Relaxed crystal structures

KWF7 (Cmcm), relaxed in r2SCAN:
{"group": "Cmcm", "cell": {"a": 5.691, "b": 16.294, "c": 7.011}, "sites": [["K", "4c", 0, 0.3825, 0.25], ["W", "4c", 0, 0.1055, 0.25], ["F", "4c", 0, 0.2225, 0.25], ["F", "16h", 0.2148, 0.1286, 0.4474], ["F", "8g", 0.2006, 0.0124, 0.25]]}

KWF7 (Fmm2), relaxed in r2SCAN:
{"group": "Fmm2", "cell": {"a": 9.133, "b": 8.976, "c": 8.725}, "sites": [["W", "4a", 0, 0, 0], ["K", "4a", 0, 0, 0.5298], ["F", "4a", 0, 0, 0.2192], ["F", "8d", 0.2039, 0, 0.0009], ["F", "8c", 0, 0.2021, 0.0662], ["F", "8c", 0, 0.1242, 0.8229]]}

KWF7 (R3), relaxed in r2SCAN:
{"group": "R3", "cell": {"a": 7.227, "c": 8.379}, "sites": [["W", "3a", 0, 0, 0], ["K", "3a", 0, 0, 0.5471], ["F", "3a", 0, 0, 0.2246], ["F", "9b", 0.0585, 0.2755, 0.0524], ["F", "9b", 0.2155, 0.1712, 0.8464]]}

KTeF7 (Cmcm), relaxed in r2SCAN:
{"group": "Cmcm", "cell": {"a": 5.722, "b": 16.219, "c": 6.939}, "sites": [["K", "4c", 0, 0.3917, 0.25], ["Te", "4c", 0, 0.1133, 0.25], ["F", "4c", 0, 0.2303, 0.25], ["F", "16h", 0.2151, 0.134, 0.4501], ["F", "8g", 0.1989, 0.0173, 0.25]]}

KTeF7 (Fmm2), relaxed in r2SCAN:
{"group": "Fmm2", "cell": {"a": 9.149, "b": 8.962, "c": 8.697}, "sites": [["Te", "4a", 0, 0, 0], ["K", "4a", 0, 0, 0.5308], ["F", "4a", 0, 0, 0.2209], ["F", "8d", 0.203, 0, 0.0008], ["F", "8c", 0, 0.2033, 0.0674], ["F", "8c", 0, 0.1255, 0.8212]]}
